Relaxed structures from a DFT study of CN adsorbed on Rh(111) precovered with 6.0 N per nm²

They can include metastable forms and reference structures, such as a clean host or a free molecule. Learned potentials proposed many of the starting structures, and made any amorphous part.

A slab (CN7Rh64), relaxed in rev-vdW-DF2 with the first 32 atoms held:
72
Lattice="10.7803 0 0 -5.3901 9.336 0 0 0 22.5" pbc="T T F"
Rh 0 1.556 6
Rh 2.695 1.556 6
Rh 5.39 1.556 6
Rh 8.085 1.556 6
Rh -1.347 3.89 6
Rh 1.347 3.89 6
Rh 4.043 3.89 6
Rh 6.738 3.89 6
Rh -2.695 6.224 6
Rh 0 6.224 6
Rh 2.695 6.224 6
Rh 5.39 6.224 6
Rh -4.043 8.558 6
Rh -1.348 8.558 6
Rh 1.348 8.558 6
Rh 4.043 8.558 6
Rh 1.347 0.778 8.2
Rh 4.043 0.778 8.2
Rh 6.738 0.778 8.2
Rh 9.433 0.778 8.2
Rh 0 3.112 8.2
Rh 2.695 3.112 8.2
Rh 5.39 3.112 8.2
Rh 8.085 3.112 8.2
Rh -1.347 5.446 8.2
Rh 1.347 5.446 8.2
Rh 4.043 5.446 8.2
Rh 6.738 5.446 8.2
Rh -2.695 7.78 8.2
Rh 0 7.78 8.2
Rh 2.695 7.78 8.2
Rh 5.39 7.78 8.2
Rh 4.04 2.345 10.33
Rh -2.695 4.667 10.334
Rh 2.699 4.662 10.336
Rh 6.734 7.004 10.335
Rh 2.686 9.334 10.334
Rh -0.006 0.01 10.387
Rh 5.386 0.005 10.375
Rh -1.339 2.326 10.386
Rh 1.368 2.346 10.365
Rh 6.745 2.332 10.373
Rh 0.002 4.672 10.362
Rh 5.397 4.671 10.419
Rh -1.366 6.99 10.359
Rh 1.348 6.997 10.381
Rh 4.043 7.007 10.376
Rh -2.691 9.334 10.371
Rh 2.696 1.508 12.618
Rh 0.066 1.6 12.623
Rh 5.411 1.582 12.595
Rh 8.098 1.571 12.605
Rh 6.759 3.846 12.612
Rh -1.293 3.868 12.609
Rh 1.305 3.911 12.619
Rh -0.022 6.25 12.632
Rh 2.725 6.245 12.605
Rh 5.36 6.268 12.605
Rh -1.326 8.527 12.632
Rh -4.043 8.633 12.608
Rh 4.047 8.569 12.602
Rh 4.05 3.9 12.727
Rh -2.73 6.211 12.713
Rh 1.327 8.549 12.808
N 8.172 0.064 13.721
N 4.063 2.205 13.714
N 8.116 4.542 13.705
N 2.583 4.763 13.71
N 6.629 7.111 13.699
N -0.096 7.719 13.823
C 0.181 1.774 14.55
N 0.256 1.887 15.716

A slab (CN7Rh64), relaxed in rev-vdW-DF2 with the first 32 atoms held:
72
Lattice="10.7803 0 0 -5.3901 9.336 0 0 0 22.5" pbc="T T F"
Rh 0 1.556 6
Rh 2.695 1.556 6
Rh 5.39 1.556 6
Rh 8.085 1.556 6
Rh -1.347 3.89 6
Rh 1.347 3.89 6
Rh 4.043 3.89 6
Rh 6.738 3.89 6
Rh -2.695 6.224 6
Rh 0 6.224 6
Rh 2.695 6.224 6
Rh 5.39 6.224 6
Rh -4.043 8.558 6
Rh -1.348 8.558 6
Rh 1.348 8.558 6
Rh 4.043 8.558 6
Rh 1.347 0.778 8.2
Rh 4.043 0.778 8.2
Rh 6.738 0.778 8.2
Rh 9.433 0.778 8.2
Rh 0 3.112 8.2
Rh 2.695 3.112 8.2
Rh 5.39 3.112 8.2
Rh 8.085 3.112 8.2
Rh -1.347 5.446 8.2
Rh 1.347 5.446 8.2
Rh 4.043 5.446 8.2
Rh 6.738 5.446 8.2
Rh -2.695 7.78 8.2
Rh 0 7.78 8.2
Rh 2.695 7.78 8.2
Rh 5.39 7.78 8.2
Rh 8.081 0 10.349
Rh 4.038 2.323 10.345
Rh 8.083 4.662 10.334
Rh 4.04 7.022 10.327
Rh -2.689 9.333 10.334
Rh 10.773 0.008 10.427
Rh -1.351 2.34 10.359
Rh 1.342 2.331 10.358
Rh 6.734 2.331 10.368
Rh 0.002 4.676 10.363
Rh 2.694 4.675 10.379
Rh 5.387 4.679 10.378
Rh -4.04 7.01 10.367
Rh -1.343 6.997 10.369
Rh 1.361 7.014 10.366
Rh 0 9.329 10.384
Rh -0.014 1.604 12.589
Rh 2.674 1.599 12.579
Rh 5.386 1.647 12.625
Rh 8.109 1.622 12.576
Rh -1.31 3.925 12.601
Rh 4.027 3.868 12.645
Rh 1.383 3.961 12.598
Rh -2.708 6.234 12.59
Rh 2.725 6.172 12.604
Rh 0.066 6.253 12.624
Rh 5.421 6.266 12.586
Rh -4.043 8.553 12.605
Rh 4.044 8.584 12.729
Rh 6.724 3.906 12.807
Rh -1.335 8.57 12.762
Rh 1.317 8.619 12.802
N 2.594 0.1 13.697
N -2.593 4.756 13.725
N 4.064 6.882 13.709
N 8.09 0.205 13.756
N 5.286 3.097 13.83
N -0.009 7.679 13.834
C 0.438 2.677 14.158
N 0.924 3.471 14.912

A slab (CN7Rh64), relaxed in rev-vdW-DF2 with the first 32 atoms held:
72
Lattice="10.7803 0 0 -5.3901 9.336 0 0 0 22.5" pbc="T T F"
Rh 0 1.556 6
Rh 2.695 1.556 6
Rh 5.39 1.556 6
Rh 8.085 1.556 6
Rh -1.347 3.89 6
Rh 1.347 3.89 6
Rh 4.043 3.89 6
Rh 6.738 3.89 6
Rh -2.695 6.224 6
Rh 0 6.224 6
Rh 2.695 6.224 6
Rh 5.39 6.224 6
Rh -4.043 8.558 6
Rh -1.348 8.558 6
Rh 1.348 8.558 6
Rh 4.043 8.558 6
Rh 1.347 0.778 8.2
Rh 4.043 0.778 8.2
Rh 6.738 0.778 8.2
Rh 9.433 0.778 8.2
Rh 0 3.112 8.2
Rh 2.695 3.112 8.2
Rh 5.39 3.112 8.2
Rh 8.085 3.112 8.2
Rh -1.347 5.446 8.2
Rh 1.347 5.446 8.2
Rh 4.043 5.446 8.2
Rh 6.738 5.446 8.2
Rh -2.695 7.78 8.2
Rh 0 7.78 8.2
Rh 2.695 7.78 8.2
Rh 5.39 7.78 8.2
Rh -0.001 0.024 10.341
Rh 2.683 0.006 10.347
Rh 6.732 2.33 10.344
Rh 5.395 4.66 10.323
Rh 1.338 7.007 10.333
Rh 8.095 0.01 10.372
Rh -1.348 2.341 10.379
Rh 1.343 2.332 10.367
Rh 4.059 2.339 10.372
Rh 0.005 4.675 10.379
Rh 2.689 4.678 10.372
Rh 8.081 4.652 10.371
Rh -1.35 7.003 10.358
Rh 4.046 7.008 10.377
Rh 6.731 6.993 10.361
Rh 0.002 9.325 10.383
Rh 2.757 1.604 12.627
Rh 8.13 1.563 12.591
Rh 1.431 3.874 12.57
Rh 4.005 3.948 12.611
Rh 2.703 6.231 12.59
Rh -2.663 6.25 12.628
Rh 5.413 6.26 12.58
Rh -4.016 8.508 12.596
Rh -1.396 8.614 12.639
Rh 1.397 8.576 12.603
Rh 4.05 8.567 12.586
Rh 0.037 1.578 12.724
Rh -1.33 3.939 12.654
Rh 6.715 3.88 12.699
Rh 5.406 1.511 12.821
Rh -0.011 6.26 12.798
N 5.279 4.774 13.707
N 1.462 7.079 13.723
N 5.411 9.207 13.699
N 3.941 0.739 13.829
N 6.88 2.276 13.767
N -1.43 5.452 13.81
C 0.508 2.788 14.208
N 0.986 3.482 15.051

A slab (CN7Rh64), relaxed in rev-vdW-DF2 with the first 32 atoms held:
72
Lattice="10.7803 0 0 -5.3901 9.336 0 0 0 22.5" pbc="T T F"
Rh 0 1.556 6
Rh 2.695 1.556 6
Rh 5.39 1.556 6
Rh 8.085 1.556 6
Rh -1.347 3.89 6
Rh 1.347 3.89 6
Rh 4.043 3.89 6
Rh 6.738 3.89 6
Rh -2.695 6.224 6
Rh 0 6.224 6
Rh 2.695 6.224 6
Rh 5.39 6.224 6
Rh -4.043 8.558 6
Rh -1.348 8.558 6
Rh 1.348 8.558 6
Rh 4.043 8.558 6
Rh 1.347 0.778 8.2
Rh 4.043 0.778 8.2
Rh 6.738 0.778 8.2
Rh 9.433 0.778 8.2
Rh 0 3.112 8.2
Rh 2.695 3.112 8.2
Rh 5.39 3.112 8.2
Rh 8.085 3.112 8.2
Rh -1.347 5.446 8.2
Rh 1.347 5.446 8.2
Rh 4.043 5.446 8.2
Rh 6.738 5.446 8.2
Rh -2.695 7.78 8.2
Rh 0 7.78 8.2
Rh 2.695 7.78 8.2
Rh 5.39 7.78 8.2
Rh 5.383 0.016 10.327
Rh 4.041 2.336 10.349
Rh -2.685 4.668 10.333
Rh 4.035 7.001 10.328
Rh 2.712 0.007 10.369
Rh 8.079 0.005 10.368
Rh -1.34 2.342 10.367
Rh 1.353 2.327 10.373
Rh 6.745 2.33 10.417
Rh -0.008 4.665 10.351
Rh 2.693 4.66 10.375
Rh 5.4 4.676 10.368
Rh -1.337 6.999 10.365
Rh 1.345 7.007 10.371
Rh 6.737 7 10.365
Rh -5.38 9.331 10.365
Rh 8.088 1.508 12.562
Rh 6.716 3.925 12.588
Rh 1.321 3.959 12.626
Rh 4.077 3.953 12.584
Rh 0.022 6.207 12.628
Rh -2.687 6.311 12.599
Rh 5.414 6.268 12.596
Rh -1.323 8.506 12.607
Rh -3.995 8.583 12.63
Rh 1.381 8.568 12.575
Rh 4.025 8.58 12.585
Rh 0.025 1.553 12.704
Rh 5.383 1.571 12.733
Rh -1.363 3.879 12.698
Rh 2.668 1.618 12.809
Rh 2.682 6.221 12.82
N 7.992 4.775 13.672
N 4.141 7.092 13.723
N 0.042 9.199 13.699
N 1.346 0.684 13.832
N 4.059 2.534 13.764
N 1.249 5.412 13.836
C 9.4 2.318 14.07
N 8.65 1.774 14.846

A slab (CN7Rh64), relaxed in rev-vdW-DF2 with the first 32 atoms held:
72
Lattice="10.7803 0 0 -5.3901 9.336 0 0 0 22.5" pbc="T T F"
Rh 0 1.556 6
Rh 2.695 1.556 6
Rh 5.39 1.556 6
Rh 8.085 1.556 6
Rh -1.347 3.89 6
Rh 1.347 3.89 6
Rh 4.043 3.89 6
Rh 6.738 3.89 6
Rh -2.695 6.224 6
Rh 0 6.224 6
Rh 2.695 6.224 6
Rh 5.39 6.224 6
Rh -4.043 8.558 6
Rh -1.348 8.558 6
Rh 1.348 8.558 6
Rh 4.043 8.558 6
Rh 1.347 0.778 8.2
Rh 4.043 0.778 8.2
Rh 6.738 0.778 8.2
Rh 9.433 0.778 8.2
Rh 0 3.112 8.2
Rh 2.695 3.112 8.2
Rh 5.39 3.112 8.2
Rh 8.085 3.112 8.2
Rh -1.347 5.446 8.2
Rh 1.347 5.446 8.2
Rh 4.043 5.446 8.2
Rh 6.738 5.446 8.2
Rh -2.695 7.78 8.2
Rh 0 7.78 8.2
Rh 2.695 7.78 8.2
Rh 5.39 7.78 8.2
Rh 8.084 0 10.317
Rh 1.356 2.338 10.338
Rh 4.031 2.336 10.332
Rh -2.696 4.681 10.34
Rh -4.041 7 10.348
Rh 0.002 0.003 10.383
Rh -1.341 2.331 10.379
Rh 6.736 2.329 10.376
Rh 2.694 4.644 10.369
Rh -0.017 4.674 10.376
Rh 5.407 4.673 10.38
Rh -1.352 6.998 10.351
Rh 1.36 7 10.385
Rh 4.03 7.002 10.383
Rh -2.694 9.328 10.41
Rh 0 9.335 10.376
Rh -0.018 1.549 12.608
Rh 5.397 1.551 12.602
Rh 8.085 1.558 12.606
Rh -1.357 3.862 12.602
Rh 1.312 3.929 12.624
Rh 4.072 3.927 12.624
Rh 6.731 3.854 12.602
Rh 0.058 6.236 12.625
Rh 2.69 6.155 12.629
Rh 5.32 6.23 12.623
Rh -4.073 8.578 12.607
Rh -1.315 8.588 12.608
Rh 1.342 8.551 12.613
Rh 4.046 8.551 12.607
Rh 2.692 1.56 12.735
Rh -2.69 6.224 12.847
N 8.085 0.002 13.674
N 1.21 2.4 13.72
N 4.165 2.4 13.722
N -1.157 7.119 13.747
N 6.527 7.111 13.744
N 8.073 4.446 13.755
C 2.617 6.046 14.56
N 2.566 5.972 15.731

A slab (N6Rh64), relaxed in rev-vdW-DF2 with the first 32 atoms held:
70
Lattice="10.7803 0 0 -5.3901 9.336 0 0 0 22.5" pbc="T T F"
Rh 0 1.556 6
Rh 2.695 1.556 6
Rh 5.39 1.556 6
Rh 8.085 1.556 6
Rh -1.347 3.89 6
Rh 1.347 3.89 6
Rh 4.043 3.89 6
Rh 6.738 3.89 6
Rh -2.695 6.224 6
Rh 0 6.224 6
Rh 2.695 6.224 6
Rh 5.39 6.224 6
Rh -4.043 8.558 6
Rh -1.348 8.558 6
Rh 1.348 8.558 6
Rh 4.043 8.558 6
Rh 1.347 0.778 8.2
Rh 4.043 0.778 8.2
Rh 6.738 0.778 8.2
Rh 9.433 0.778 8.2
Rh 0 3.112 8.2
Rh 2.695 3.112 8.2
Rh 5.39 3.112 8.2
Rh 8.085 3.112 8.2
Rh -1.347 5.446 8.2
Rh 1.347 5.446 8.2
Rh 4.043 5.446 8.2
Rh 6.738 5.446 8.2
Rh -2.695 7.78 8.2
Rh 0 7.78 8.2
Rh 2.695 7.78 8.2
Rh 5.39 7.78 8.2
Rh 4.043 2.321 10.346
Rh 8.074 4.671 10.335
Rh 4.04 7.019 10.327
Rh -2.686 9.33 10.336
Rh -1.349 2.336 10.354
Rh 1.346 2.331 10.352
Rh 6.738 2.33 10.369
Rh -0.005 4.678 10.356
Rh 2.705 4.679 10.358
Rh 5.39 4.677 10.383
Rh -4.037 7.007 10.369
Rh -1.345 6.998 10.374
Rh 1.361 7.013 10.367
Rh -0.001 9.327 10.388
Rh 2.686 9.333 10.35
Rh 5.383 9.334 10.407
Rh 0.001 1.627 12.519
Rh 1.357 3.921 12.547
Rh 2.648 1.613 12.592
Rh 5.387 1.644 12.63
Rh 8.13 1.62 12.576
Rh -1.265 3.894 12.608
Rh 4.014 3.861 12.639
Rh -2.709 6.215 12.595
Rh 0.062 6.226 12.62
Rh 2.715 6.156 12.607
Rh 5.415 6.263 12.587
Rh -4.048 8.558 12.604
Rh 4.038 8.578 12.728
Rh 6.725 3.898 12.811
Rh -1.347 8.568 12.777
Rh 1.31 8.614 12.812
N 2.575 0.113 13.706
N -2.561 4.717 13.713
N 4.056 6.874 13.71
N 8.088 0.203 13.756
N 5.279 3.098 13.829
N -0.015 7.66 13.826
